Relaxed crystal structures

La3MnRuS7 (P21), relaxed in r2SCAN:
{"group": "P2_1", "cell": {"a": 10.267, "b": 5.869, "c": 10.334, "beta": 119.43}, "sites": [["La", "2a", 0.1237, 0, 0.3535], ["La", "2a", 0.2711, 0.4885, 0.1268], ["La", "2a", 0.3544, 0.494, 0.7316], ["Mn", "2a", 0.499, 0.7311, 0.4999], ["Ru", "2a", 0.1676, 0.099, 0.8234], ["S", "2a", 0.022, 0.2205, 0.918], ["S", "2a", 0.0669, 0.2342, 0.5866], ["S", "2a", 0.1716, 0.7186, 0.8426], ["S", "2a", 0.2675, 0.4772, 0.4109], ["S", "2a", 0.3573, 0.9756, 0.2669], ["S", "2a", 0.4048, 0.2126, 0.9845], ["S", "2a", 0.4061, 0.9774, 0.6448]]}

La3MnFeSe7 (P63), relaxed in r2SCAN:
{"group": "P6_3", "cell": {"a": 10.66, "c": 6.298}, "sites": [["La", "6c", 0.146, 0.3757, 0], ["Mn", "2a", 0, 0, 0.2205], ["Fe", "2b", "1/3", "2/3", 0.5909], ["Se", "2b", "1/3", "2/3", 0.2163], ["Se", "6c", 0.0934, 0.2382, 0.4616], ["Se", "6c", 0.0951, 0.5761, 0.7266]]}

La3FeInS7 (P63), relaxed in r2SCAN:
{"group": "P6_3", "cell": {"a": 10.18, "c": 6.337}, "sites": [["La", "6c", 0.1497, 0.3737, 0], ["Fe", "2a", 0, 0, 0.3108], ["In", "2b", "1/3", "2/3", 0.4276], ["S", "2b", "1/3", "2/3", 0.8067], ["S", "6c", 0.0829, 0.5683, 0.2613], ["S", "6c", 0.0939, 0.2268, 0.5723]]}

La3Mn2S6Br (P21), relaxed in r2SCAN:
{"group": "P2_1", "cell": {"a": 10.172, "b": 6.37, "c": 10.433, "beta": 120}, "sites": [["La", "2a", 0.391, -0.0367, 0.1421], ["La", "2a", 0.7591, 0.0105, 0.6011], ["La", "2a", 0.863, 0, 0.2514], ["Mn", "2a", 0.005, 0.1782, 0.001], ["Mn", "2a", 0.6748, 0.5715, 0.3398], ["S", "2a", 0.6599, 0.2024, 0.3247], ["Br", "2a", 0.2651, 0.4315, 0.1081], ["S", "2a", 0.8693, 0.417, 0.7823], ["S", "2a", 0.9175, 0.4171, 0.1331], ["S", "2a", 0.5937, 0.7199, 0.1009], ["S", "2a", 0.5175, 0.7354, 0.4217], ["S", "2a", 0.9137, 0.7381, 0.4891]]}

La3Mn2S6Cl (P21), relaxed in r2SCAN:
{"group": "P2_1", "cell": {"a": 10.163, "b": 6.326, "c": 10.351, "beta": 120.05}, "sites": [["La", "2a", 0.39, -0.028, 0.1434], ["La", "2a", 0.7583, -0.0008, 0.6056], ["La", "2a", 0.8605, -0.0056, 0.249], ["Mn", "2a", 0.0058, 0.1793, 0.0021], ["Mn", "2a", 0.6718, 0.5691, 0.3357], ["S", "2a", 0.6624, 0.199, 0.3292], ["Cl", "2a", 0.252, 0.4197, 0.1039], ["S", "2a", 0.8686, 0.4167, 0.7814], ["S", "2a", 0.9158, 0.4177, 0.1338], ["S", "2a", 0.588, 0.7221, 0.0958], ["S", "2a", 0.5139, 0.728, 0.4186], ["S", "2a", 0.9116, 0.7326, 0.4887]]}
